Relaxed surfaces of V3O7 (I212121)

Miller indices refer to the conventional cell with roughly a = 11.6 Å, b = 11.5 Å, c = 5.0 Å. A slab's termination, or an adsorbate's site, needn't be the most stable one. Unless it was free, the lattice is the bulk crystal's, which may come from another functional.

A (010) slab (56 O and 24 V atoms), relaxed in r2SCAN+U with the first 32 atoms held:
80
Lattice="10.0983 0 0 0 11.5716 0 0 0 26.0726" pbc="T T F"
O 0 2.893 9.571
O 5.049 2.893 9.571
V 2.525 8.679 9.945
V 7.574 8.679 9.945
O 1.888 0.92 10.135
O 6.937 0.92 10.135
O 3.161 4.866 10.135
O 8.21 4.866 10.135
O 3.146 7.451 10.872
O 8.195 7.451 10.872
O 1.904 9.906 10.872
O 6.953 9.906 10.872
V 2.409 0 11.788
O 3.985 0 11.788
V 7.459 0 11.788
O 9.034 0 11.788
O 1.064 5.786 11.788
V 2.64 5.786 11.788
O 6.113 5.786 11.788
V 7.689 5.786 11.788
O 1.904 1.666 12.704
O 6.953 1.666 12.704
O 3.146 4.12 12.704
O 8.195 4.12 12.704
O 3.161 6.705 13.442
O 8.21 6.705 13.442
O 1.888 10.652 13.442
O 6.937 10.652 13.442
V 2.525 2.893 13.631
V 7.574 2.893 13.631
O 0 8.679 14.006
O 5.049 8.679 14.006
O 5.499 0.324 4.965
O 7.965 0.031 6.144
V 6.204 11.464 6.301
O 0.377 9.805 6.62
V 9.691 11.413 6.564
O 5.726 9.827 6.732
O 4.363 7.496 7.043
O 9.34 7.406 7.101
O 5.627 0.922 7.634
O 0.511 0.924 7.674
O 4.367 4.83 7.715
O 9.437 4.805 7.709
V 10.033 8.601 7.841
V 5.029 8.65 7.864
O 2.461 2.842 8.216
O 7.526 2.826 8.235
O 1.307 8.048 8.838
V 1.236 1.866 8.941
V 6.288 1.879 8.95
V 8.816 3.949 8.882
V 3.748 3.951 8.873
O 6.332 8.006 8.888
O 3.823 9.37 8.94
O 8.849 9.375 8.922
O 1.226 3.584 14.637
V 3.813 7.652 14.635
V 8.859 7.665 14.626
O 8.815 2.22 14.688
O 3.743 2.263 14.738
O 6.299 3.59 14.654
V 1.301 9.737 14.704
V 6.331 9.736 14.694
O 7.621 8.611 15.341
O 2.588 8.628 15.36
V 5.115 2.816 15.735
V 0.02 2.865 15.712
O 4.538 6.711 15.903
O 9.52 6.708 15.942
O 0.682 10.616 15.861
O 5.71 10.591 15.867
O 5.807 1.622 16.476
O 0.686 1.71 16.533
O 9.421 4.041 16.845
O 4.671 4.02 16.955
V 5.453 5.629 17.016
V 8.942 5.678 17.275
O 7.181 5.816 17.43
O 9.646 6.11 18.612

A (010) slab with H2O added as an adsorbate (2 H, 57 O and 24 V atoms), relaxed in r2SCAN+U with the first 24 atoms held:
83
Lattice="10.0983 0 0 0 11.5716 0 0 0 26.0726" pbc="T T F"
O 5.499 0.324 4.963
O 7.965 0.031 6.142
V 6.204 11.464 6.299
O 0.377 9.805 6.618
V 9.691 11.413 6.562
O 5.726 9.827 6.73
O 4.363 7.496 7.041
O 9.34 7.406 7.099
O 5.627 0.922 7.632
O 0.511 0.924 7.672
O 4.367 4.83 7.713
O 9.437 4.805 7.707
V 10.033 8.601 7.839
V 5.029 8.65 7.862
O 2.461 2.842 8.214
O 7.526 2.826 8.233
O 1.307 8.048 8.836
V 1.236 1.866 8.939
V 6.288 1.879 8.948
V 8.816 3.949 8.88
V 3.748 3.951 8.871
O 6.332 8.006 8.886
O 3.823 9.37 8.938
O 8.849 9.375 8.92
O 0.003 2.88 9.593
O 5.04 2.868 9.594
V 2.506 8.71 9.919
V 7.556 8.692 9.952
O 6.937 0.899 10.098
O 3.119 4.947 10.066
O 8.206 4.906 10.119
O 1.892 0.994 10.178
O 1.89 10.033 10.712
O 8.2 7.497 10.901
O 6.865 9.887 10.871
O 3.04 7.529 10.958
O 4.291 0.007 11.304
V 2.742 11.536 11.649
O 0.99 5.766 11.748
V 2.567 5.766 11.722
V 7.77 5.783 11.78
V 7.031 0.026 11.864
O 6.198 5.819 11.875
O 8.574 11.548 12.167
O 6.588 1.85 12.564
O 3.044 4.016 12.553
O 8.162 4.091 12.742
O 2.361 1.418 12.867
O 2.573 10.368 13.161
O 3.192 6.493 13.425
O 8.479 6.651 13.405
O 6.165 10.919 13.447
V 2.487 2.895 13.623
V 7.396 2.879 13.574
O 0.472 8.471 13.69
O 5.323 8.198 13.82
O 0.936 3.414 14.26
V 9.141 7.798 14.39
V 1.744 9.579 14.395
V 6.269 9.591 14.478
O 8.549 2.023 14.593
V 4.002 7.355 14.583
O 6.227 3.663 14.704
O 7.986 9.037 14.671
O 3.566 2.803 15.043
O 2.906 8.501 15.285
O 1.057 10.604 15.381
V 9.861 2.859 15.473
V 5.109 2.965 15.841
O 4.581 6.313 15.817
O 9.541 7.09 15.935
O 5.665 9.933 15.905
O 5.612 1.547 16.278
O 9.169 4.24 16.298
O 0.439 1.882 16.5
V 8.941 5.833 17.082
O 5.072 4.002 17.395
V 5.426 5.984 17.447
O 7.255 6.05 17.394
H 5.132 3.544 18.242
O 9.761 5.925 18.425
O 4.592 6.314 19.004
H 4.495 7.199 19.374

A (010) slab with H2O added as an adsorbate (2 H, 57 O and 24 V atoms), relaxed in r2SCAN+U with the first 24 atoms held:
83
Lattice="10.0983 0 0 0 11.5716 0 0 0 26.0726" pbc="T T F"
O 5.499 0.324 4.963
O 7.965 0.031 6.142
V 6.204 11.464 6.299
O 0.377 9.805 6.618
V 9.691 11.413 6.562
O 5.726 9.827 6.73
O 4.363 7.496 7.041
O 9.34 7.406 7.099
O 5.627 0.922 7.632
O 0.511 0.924 7.672
O 4.367 4.83 7.713
O 9.437 4.805 7.707
V 10.033 8.601 7.839
V 5.029 8.65 7.862
O 2.461 2.842 8.214
O 7.526 2.826 8.233
O 1.307 8.048 8.836
V 1.236 1.866 8.939
V 6.288 1.879 8.948
V 8.816 3.949 8.88
V 3.748 3.951 8.871
O 6.332 8.006 8.886
O 3.823 9.37 8.938
O 8.849 9.375 8.92
O 0 2.879 9.592
O 5.039 2.862 9.601
V 2.515 8.693 9.923
O 6.98 0.84 10.021
V 7.57 8.692 9.953
O 3.103 4.905 10.091
O 8.235 4.89 10.148
O 1.862 0.949 10.155
O 1.885 9.96 10.797
O 3.077 7.475 10.896
O 8.25 7.49 10.864
O 6.953 9.894 10.924
O 4.15 0.049 11.45
V 2.6 5.743 11.737
V 2.6 11.527 11.73
V 7.342 0.09 11.772
O 1.026 5.825 11.834
V 7.885 5.811 11.813
O 6.317 5.806 11.972
O 8.902 11.533 11.958
O 6.995 1.961 12.344
O 2.988 4.011 12.643
O 2.058 1.45 12.836
O 8.42 4.213 12.83
O 3.446 6.523 13.313
O 2.497 10.394 13.321
O 8.563 6.758 13.411
O 5.381 8.573 13.387
O 6.46 11.229 13.422
V 7.616 2.936 13.525
V 2.478 2.827 13.681
O 0.598 8.397 14.005
V 4.345 7.504 14.289
V 6.374 9.795 14.294
V 9.142 7.834 14.504
O 8.714 2.057 14.596
O 1.105 3.444 14.612
O 6.318 3.578 14.556
O 8.037 9.138 14.623
V 1.905 9.506 14.613
O 3.72 2.425 14.851
O 3.204 8.389 15.309
O 5.316 6.602 15.358
V 5.193 2.891 15.738
V 9.894 2.87 15.651
O 5.643 10.038 15.678
O 1.328 10.438 15.751
O 9.271 7.083 16.084
O 5.842 1.627 16.413
O 9.096 4.244 16.434
O 0.339 1.854 16.716
H 3.599 7.7 16.945
O 4.889 4.114 16.978
V 5.45 5.832 17.041
V 8.821 5.796 17.243
O 3.97 7.103 17.638
O 7.148 5.95 17.716
H 3.344 7.031 18.365
O 9.762 5.933 18.505

A (010) slab (56 O and 24 V atoms), relaxed in r2SCAN+U with the first 24 atoms held:
80
Lattice="10.0983 0 0 0 11.5716 0 0 0 26.0726" pbc="T T F"
O 5.499 0.324 4.963
O 7.965 0.031 6.142
V 6.204 11.464 6.299
O 0.377 9.805 6.618
V 9.691 11.413 6.562
O 5.726 9.827 6.73
O 4.363 7.496 7.041
O 9.34 7.406 7.099
O 5.627 0.922 7.632
O 0.511 0.924 7.672
O 4.367 4.83 7.713
O 9.437 4.805 7.707
V 10.033 8.601 7.839
V 5.029 8.65 7.862
O 2.461 2.842 8.214
O 7.526 2.826 8.233
O 1.307 8.048 8.836
V 1.236 1.866 8.939
V 6.288 1.879 8.948
V 8.816 3.949 8.88
V 3.748 3.951 8.871
O 6.332 8.006 8.886
O 3.823 9.37 8.938
O 8.849 9.375 8.92
O 5.037 2.86 9.593
O 10.097 2.873 9.599
V 2.521 8.686 9.927
V 7.564 8.688 9.948
O 1.884 0.929 10.124
O 6.964 0.878 10.068
O 3.148 4.898 10.122
O 8.228 4.905 10.131
O 1.908 9.969 10.777
O 3.085 7.484 10.929
O 8.221 7.492 10.891
O 6.906 9.891 10.88
O 4.208 0.018 11.395
V 2.651 11.565 11.666
V 7.314 0.038 11.799
V 2.666 5.757 11.785
V 7.845 5.798 11.804
O 1.091 5.723 11.855
O 6.277 5.744 11.947
O 8.873 11.445 11.961
O 7.052 1.889 12.479
O 2.207 1.587 12.694
O 3.245 4.105 12.722
O 8.468 4.203 12.77
O 2.397 10.553 13.27
O 8.451 6.751 13.441
O 6.441 11.057 13.412
O 3.262 6.615 13.468
V 7.777 2.911 13.554
V 2.729 2.836 13.656
O 5.295 8.433 13.753
O 0.416 8.539 13.796
V 9.105 7.836 14.487
V 1.658 9.685 14.501
V 6.308 9.753 14.472
O 8.968 2.07 14.554
V 4.044 7.548 14.574
O 3.995 2.253 14.728
O 1.406 3.406 14.683
O 6.542 3.564 14.66
O 7.937 9.039 14.852
O 2.902 8.633 15.298
O 0.957 10.635 15.55
V 5.392 2.731 15.718
V 0.043 2.837 15.651
O 5.599 10.196 15.812
O 4.731 6.59 15.85
O 9.534 7.051 16.006
O 6.083 1.471 16.352
O 9.344 4.224 16.415
O 0.522 1.814 16.737
O 4.976 3.893 16.995
V 5.61 5.564 17.045
V 9.028 5.791 17.155
O 7.294 5.936 17.497
O 9.86 5.952 18.477

A (010) slab with NH3 added as an adsorbate (3 H, 1 N, 56 O and 24 V atoms), relaxed in r2SCAN+U with the first 24 atoms held:
84
Lattice="10.0983 0 0 0 11.5716 0 0 0 26.0726" pbc="T T F"
O 5.499 0.324 4.963
O 7.965 0.031 6.142
V 6.204 11.464 6.299
O 0.377 9.805 6.618
V 9.691 11.413 6.562
O 5.726 9.827 6.73
O 4.363 7.496 7.041
O 9.34 7.406 7.099
O 5.627 0.922 7.632
O 0.511 0.924 7.672
O 4.367 4.83 7.713
O 9.437 4.805 7.707
V 10.033 8.601 7.839
V 5.029 8.65 7.862
O 2.461 2.842 8.214
O 7.526 2.826 8.233
O 1.307 8.048 8.836
V 1.236 1.866 8.939
V 6.288 1.879 8.948
V 8.816 3.949 8.88
V 3.748 3.951 8.871
O 6.332 8.006 8.886
O 3.823 9.37 8.938
O 8.849 9.375 8.92
O 5.044 2.872 9.589
O 10.095 2.873 9.596
V 2.518 8.68 9.92
V 7.555 8.717 9.956
O 1.879 0.921 10.12
O 6.956 0.952 10.136
O 3.092 4.915 10.072
O 8.25 4.899 10.151
O 1.89 9.952 10.785
O 3.057 7.457 10.9
O 8.206 7.517 10.894
O 6.93 9.945 10.883
O 4.219 0.041 11.356
V 2.6 5.714 11.731
V 2.67 11.511 11.666
O 1.023 5.724 11.846
V 7.897 5.814 11.821
V 7.258 0.104 11.869
O 6.333 5.755 11.997
O 8.811 11.517 12.064
O 3.151 4.002 12.59
O 2.113 1.467 12.711
O 7.027 1.945 12.707
O 8.47 4.237 12.866
O 3.379 6.516 13.311
O 2.585 10.422 13.266
O 8.578 6.777 13.415
O 6.345 11.087 13.436
O 5.48 8.367 13.516
V 2.786 2.719 13.576
V 7.803 2.99 13.725
O 0.63 8.435 13.889
O 4.186 2.114 14.447
V 4.302 7.39 14.357
V 6.395 9.679 14.363
V 9.219 7.852 14.479
V 1.946 9.525 14.537
O 9.053 2.143 14.629
O 8.106 9.145 14.67
O 1.629 3.273 14.779
O 6.629 3.668 14.963
O 3.196 8.403 15.248
O 5.123 6.32 15.417
V 5.426 2.493 15.666
V 0.215 2.785 15.718
O 1.348 10.463 15.661
O 5.677 9.903 15.755
O 9.449 7.09 16.043
O 6.156 1.212 16.222
O 9.706 4.236 16.488
V 5.799 5.097 16.6
O 0.591 1.713 16.801
O 4.865 3.52 16.957
V 9.1 5.751 17.181
O 7.405 5.535 17.429
H 4.251 6.894 17.831
N 4.75 6.079 18.176
H 4.07 5.46 18.607
O 9.818 6.033 18.562
H 5.39 6.395 18.897

A (010) slab with NH3 added as an adsorbate (3 H, 1 N, 56 O and 24 V atoms), relaxed in r2SCAN+U with the first 24 atoms held:
84
Lattice="10.0983 0 0 0 11.5716 0 0 0 26.0726" pbc="T T F"
O 5.499 0.324 4.963
O 7.965 0.031 6.142
V 6.204 11.464 6.299
O 0.377 9.805 6.618
V 9.691 11.413 6.562
O 5.726 9.827 6.73
O 4.363 7.496 7.041
O 9.34 7.406 7.099
O 5.627 0.922 7.632
O 0.511 0.924 7.672
O 4.367 4.83 7.713
O 9.437 4.805 7.707
V 10.033 8.601 7.839
V 5.029 8.65 7.862
O 2.461 2.842 8.214
O 7.526 2.826 8.233
O 1.307 8.048 8.836
V 1.236 1.866 8.939
V 6.288 1.879 8.948
V 8.816 3.949 8.88
V 3.748 3.951 8.871
O 6.332 8.006 8.886
O 3.823 9.37 8.938
O 8.849 9.375 8.92
O 5.044 2.872 9.589
O 10.093 2.871 9.597
V 2.521 8.675 9.918
V 7.558 8.713 9.956
O 1.868 0.911 10.116
O 6.969 0.947 10.125
O 3.094 4.89 10.096
O 8.27 4.904 10.154
O 1.888 9.935 10.799
O 3.07 7.441 10.877
O 8.215 7.524 10.906
O 6.934 9.946 10.874
O 4.203 0.05 11.322
V 2.551 5.724 11.726
V 2.663 11.502 11.657
V 7.32 0.102 11.842
O 0.971 5.792 11.788
V 7.975 5.816 11.841
O 8.869 11.461 12.029
O 6.418 5.718 12.062
O 2.091 1.451 12.71
O 7.179 1.956 12.658
O 3.008 4.026 12.656
O 8.62 4.248 12.855
O 3.346 6.54 13.297
O 2.634 10.415 13.265
O 8.625 6.795 13.446
O 6.345 11.132 13.381
O 5.451 8.396 13.478
V 2.812 2.666 13.589
V 7.935 2.997 13.694
O 0.627 8.512 13.938
O 4.328 2.077 14.251
V 4.297 7.399 14.331
V 6.362 9.722 14.311
V 9.209 7.916 14.496
O 9.156 2.129 14.622
O 8.067 9.189 14.626
V 1.986 9.562 14.557
O 6.718 3.672 14.888
O 1.806 3.046 14.977
O 3.213 8.404 15.256
O 5.147 6.316 15.36
V 5.51 2.46 15.527
O 5.634 9.957 15.695
O 1.443 10.547 15.671
V 0.249 2.786 15.774
O 6.253 1.193 16.098
O 9.398 7.214 16.092
O 9.775 4.368 16.266
V 5.827 5.054 16.5
O 4.894 3.465 16.808
O 0.382 1.845 17.024
V 9.107 5.773 17.118
O 7.422 5.467 17.357
H 4.25 6.776 17.842
N 4.778 5.956 18.125
H 4.128 5.299 18.546
O 9.829 5.958 18.512
H 5.436 6.247 18.84

A (010) slab with NH3 added as an adsorbate (3 H, 1 N, 56 O and 24 V atoms), relaxed in r2SCAN+U with the first 24 atoms held:
84
Lattice="10.0983 0 0 0 11.5716 0 0 0 26.0726" pbc="T T F"
O 5.499 0.324 4.963
O 7.965 0.031 6.142
V 6.204 11.464 6.299
O 0.377 9.805 6.618
V 9.691 11.413 6.562
O 5.726 9.827 6.73
O 4.363 7.496 7.041
O 9.34 7.406 7.099
O 5.627 0.922 7.632
O 0.511 0.924 7.672
O 4.367 4.83 7.713
O 9.437 4.805 7.707
V 10.033 8.601 7.839
V 5.029 8.65 7.862
O 2.461 2.842 8.214
O 7.526 2.826 8.233
O 1.307 8.048 8.836
V 1.236 1.866 8.939
V 6.288 1.879 8.948
V 8.816 3.949 8.88
V 3.748 3.951 8.871
O 6.332 8.006 8.886
O 3.823 9.37 8.938
O 8.849 9.375 8.92
O 5.045 2.874 9.591
O 10.095 2.872 9.596
V 2.516 8.676 9.922
V 7.558 8.709 9.945
O 3.08 4.943 10.042
O 1.878 0.922 10.12
O 6.956 0.958 10.143
O 8.253 4.892 10.16
O 6.914 9.945 10.841
O 1.87 9.953 10.764
O 3.035 7.466 10.933
O 8.233 7.528 10.892
O 4.188 0.054 11.375
V 2.561 5.7 11.716
V 2.639 11.499 11.66
V 7.312 0.061 11.849
O 0.983 5.727 11.817
V 7.862 5.844 11.822
O 6.292 5.828 11.933
O 8.866 11.442 12.003
O 3.097 3.949 12.498
O 2.032 1.424 12.725
O 7.107 1.837 12.748
O 8.33 4.262 12.9
O 2.571 10.372 13.246
O 3.299 6.425 13.358
O 8.471 6.862 13.449
O 6.394 10.915 13.366
V 2.76 2.692 13.524
O 5.304 8.307 13.717
V 7.702 2.997 13.769
O 0.32 8.774 13.972
O 4.208 2.057 14.289
V 4.092 7.316 14.494
V 1.834 9.622 14.549
V 6.191 9.677 14.476
V 9.05 7.921 14.571
O 9.003 2.354 14.803
O 1.657 3.288 14.769
O 6.377 3.627 14.809
O 7.789 9.019 15.02
O 2.926 8.355 15.259
O 4.858 6.283 15.638
O 5.307 10.16 15.718
O 1.51 10.694 15.675
V 5.199 2.169 15.786
V 0.273 2.874 15.794
O 6.441 1.213 15.987
O 9.542 7.073 16.012
V 5.954 4.913 16.19
H 4.103 11.536 16.506
H 2.858 1.05 16.631
O 9.928 4.289 16.73
N 3.856 0.915 16.799
O 0.712 1.724 16.786
O 5.063 3.458 16.946
O 7.384 5.547 17.141
V 9.099 5.792 17.195
H 4.009 0.975 17.801
O 9.528 6.24 18.641

A (010) slab (56 O and 24 V atoms), relaxed in r2SCAN+U with the first 24 atoms held:
80
Lattice="10.0983 0 0 0 11.5716 0 0 0 26.0726" pbc="T T F"
O 5.499 0.324 4.963
O 7.965 0.031 6.142
V 6.204 11.464 6.299
O 0.377 9.805 6.618
V 9.691 11.413 6.562
O 5.726 9.827 6.73
O 4.363 7.496 7.041
O 9.34 7.406 7.099
O 5.627 0.922 7.632
O 0.511 0.924 7.672
O 4.367 4.83 7.713
O 9.437 4.805 7.707
V 10.033 8.601 7.839
V 5.029 8.65 7.862
O 2.461 2.842 8.214
O 7.526 2.826 8.233
O 1.307 8.048 8.836
V 1.236 1.866 8.939
V 6.288 1.879 8.948
V 8.816 3.949 8.88
V 3.748 3.951 8.871
O 6.332 8.006 8.886
O 3.823 9.37 8.938
O 8.849 9.375 8.92
O 5.043 2.869 9.589
O 10.093 2.871 9.598
V 2.523 8.674 9.923
V 7.559 8.707 9.952
O 1.872 0.908 10.11
O 6.964 0.935 10.118
O 3.114 4.892 10.105
O 8.261 4.903 10.151
O 1.9 9.94 10.798
O 3.076 7.449 10.894
O 8.211 7.514 10.901
O 6.929 9.936 10.871
O 4.198 0.061 11.358
V 2.65 11.525 11.663
V 7.33 0.079 11.831
V 2.611 5.725 11.755
O 1.034 5.753 11.842
V 7.939 5.814 11.831
O 6.381 5.707 12.044
O 8.884 11.459 11.996
O 7.162 1.939 12.63
O 2.079 1.509 12.678
O 3.133 4.034 12.672
O 8.594 4.245 12.84
O 3.363 6.557 13.346
O 2.56 10.474 13.276
O 8.566 6.79 13.445
O 6.402 11.097 13.391
V 2.795 2.696 13.596
O 5.426 8.393 13.584
V 7.91 2.985 13.663
O 0.562 8.53 13.883
O 4.236 2.023 14.354
V 4.237 7.436 14.429
V 6.36 9.725 14.383
V 9.192 7.883 14.506
V 1.889 9.6 14.545
O 9.105 2.154 14.638
O 6.654 3.675 14.834
O 8.034 9.127 14.755
O 1.709 3.168 14.894
O 3.125 8.471 15.264
O 5.053 6.374 15.524
V 5.468 2.442 15.565
O 1.293 10.566 15.644
O 5.604 10.046 15.729
V 0.233 2.78 15.788
O 9.503 7.119 16.048
O 6.247 1.211 16.16
V 6.003 5.004 16.238
O 9.713 4.268 16.48
O 4.96 3.561 16.792
O 0.504 1.727 16.914
V 9.085 5.78 17.168
O 7.351 5.604 17.3
O 9.704 6.066 18.582
